Relaxed surfaces of LiGdOSe (P4/nmm)

Miller indices refer to the conventional cell with roughly a = 4.0 Å, c = 9.0 Å. A slab's termination, or an adsorbate's site, needn't be the most stable one. Unless it was free, the lattice is the bulk crystal's, which may come from another functional.

A (102) slab (8 Gd, 8 Li, 8 O and 8 Se atoms), relaxed in r2SCAN:
32
Lattice="3.9382 0 0 0 11.9121 0 0 0 25.7606" pbc="T T F"
Li 0.985 7.316 7.63
O 0.985 1.329 7.756
Se 0.985 4.754 8.104
Gd 2.954 2.215 8.459
Se 2.954 8.655 8.538
Gd 0.985 11.168 8.6
Li 2.954 5.958 9.019
O 2.954 0.104 9.274
Li 0.985 4.743 10.565
O 0.985 10.73 10.764
Se 0.985 2.243 11.117
Gd 0.985 8.544 11.389
Gd 2.954 11.582 11.53
Se 2.954 5.978 11.645
Li 2.954 3.471 12.117
O 2.954 9.396 12.148
Li 0.985 2.125 13.643
O 0.985 8.113 13.612
Se 0.985 11.53 14.115
Gd 0.985 5.926 14.23
Gd 2.954 8.964 14.372
Se 2.954 3.353 14.643
O 2.954 6.778 14.996
Li 2.954 0.853 15.195
O 0.985 5.492 16.487
Li 0.985 11.55 16.741
Gd 2.954 6.34 17.161
Se 0.985 8.853 17.223
Gd 0.985 3.381 17.302
Se 2.954 0.842 17.656
O 2.954 4.266 18.004
Li 2.954 10.192 18.13

A (101) slab (6 Gd, 6 Li, 6 O and 6 Se atoms), relaxed in r2SCAN with the first 8 atoms held:
24
Lattice="3.9382 0 0 0 9.7657 0 0 0 25.3464" pbc="T T F"
Gd 0.985 1.063 11.314
O 2.954 2.104 11.772
Li 0.985 6.986 11.772
Se 2.954 8.44 12.413
Se 0.985 4.739 12.934
O 0.985 1.309 13.574
Li 2.954 6.192 13.574
Gd 2.954 2.35 14.033
Gd 0.985 2.489 7.935
O 2.954 3.436 8.076
Li 0.985 8.412 8.138
Se 2.954 0.175 8.557
Se 0.985 6.256 9.391
O 0.985 2.897 9.997
Li 2.954 7.67 9.952
Gd 2.954 4.027 10.353
Gd 0.985 9.152 14.993
O 2.954 0.516 15.35
Li 0.985 5.509 15.394
Se 2.954 6.922 15.956
Se 0.985 3.238 16.789
Li 2.954 4.767 17.208
O 0.985 9.743 17.27
Gd 2.954 0.924 17.411

A (112) slab (10 Gd, 10 Li, 10 O and 10 Se atoms), relaxed in r2SCAN:
40
Lattice="5.5695 0 0 0 10.5299 0 0 0 26.0341" pbc="T T F"
Se 2.785 8.336 8.026
Gd 0 2.517 8.155
Li 1.527 6.34 8.32
Li 4.043 6.34 8.32
O 1.313 0.95 8.373
O 4.256 0.95 8.373
Se 2.785 4.142 8.468
Gd 0 9.714 8.892
Gd 2.785 1.043 10.006
Se 0 6.719 10.236
Li 1.429 4.698 10.61
Li 4.14 4.698 10.61
O 1.373 9.933 10.693
O 4.196 9.933 10.693
Se 0 2.642 11.022
Gd 2.785 8.244 11.205
Gd 0 10.125 12.468
Se 2.785 5.245 12.648
Li 1.433 3.165 13.016
Li 4.137 3.165 13.016
O 1.386 8.43 13.016
O 4.184 8.43 13.016
Se 2.785 1.084 13.385
Gd 0 6.735 13.565
Gd 2.785 8.616 14.828
Se 0 3.688 15.011
O 1.373 6.927 15.34
O 4.196 6.927 15.34
Li 1.429 1.631 15.423
Li 4.14 1.631 15.423
Se 0 10.14 15.797
Gd 2.785 5.287 16.027
Gd 0 7.145 17.141
Se 2.785 2.188 17.565
O 1.313 5.38 17.66
O 4.256 5.38 17.66
Li 1.527 10.519 17.713
Li 4.043 10.519 17.713
Gd 0 3.812 17.878
Se 2.785 8.523 18.007

A (100) slab (6 Gd, 6 Li, 6 O and 6 Se atoms), relaxed in r2SCAN:
24
Lattice="3.9382 0 0 0 8.9364 0 0 0 25.2656" pbc="T T F"
Li 2.954 0.631 7.614
O 2.954 4.949 7.724
Se 0.985 1.959 7.783
Gd 0.985 5.864 7.985
Se 2.954 7.673 9.438
Gd 2.954 3.507 9.495
Li 0.985 0.313 9.59
O 0.985 4.673 9.724
Li 2.954 0.057 11.61
O 2.954 4.528 11.626
Se 0.985 1.625 11.75
Gd 0.985 5.651 11.787
Gd 2.954 3.294 13.478
Se 2.954 7.321 13.515
O 0.985 4.417 13.639
Li 0.985 8.888 13.655
O 2.954 4.273 15.541
Li 2.954 8.633 15.675
Se 0.985 1.273 15.828
Gd 0.985 5.439 15.771
Gd 2.954 3.082 17.28
O 0.985 3.997 17.541
Se 2.954 6.986 17.482
Li 0.985 8.315 17.653

A (111) slab (8 Gd, 8 Li, 8 O and 8 Se atoms), relaxed in r2SCAN:
32
Lattice="5.5695 0 0 2.7848 9.3603 0 0 0 26.0546" pbc="T T F"
Li 6.948 8.566 7.789
Se 5.652 6.611 8.373
Gd 2.797 5.035 8.516
O 1.494 3.533 9.098
O 4.122 3.547 9.106
Se 5.493 0.339 9.427
Gd 2.81 1.997 10.063
Li 4.207 7.842 10.147
Li 6.958 7.771 10.348
Gd 5.592 4.084 10.653
Se 2.816 5.864 11.237
O 1.405 2.618 11.715
O 4.178 2.638 11.723
Se 5.541 8.801 12.141
Gd 5.567 1.116 12.647
Li 4.225 6.878 13.014
Li 6.914 6.871 13.04
Gd 2.787 3.272 13.407
Se 5.599 4.948 13.913
O 1.38 1.77 14.339
O 4.176 1.75 14.332
Se 2.754 7.884 14.817
Gd 2.763 0.304 15.401
Li 4.182 5.977 15.706
Li 6.932 5.906 15.907
Gd 5.544 2.391 15.991
Se 2.862 4.049 16.627
O 4.233 0.841 16.948
O 1.291 0.854 16.955
Gd 2.773 8.713 17.538
Se 5.487 7.137 17.681
Li 4.191 5.182 18.265
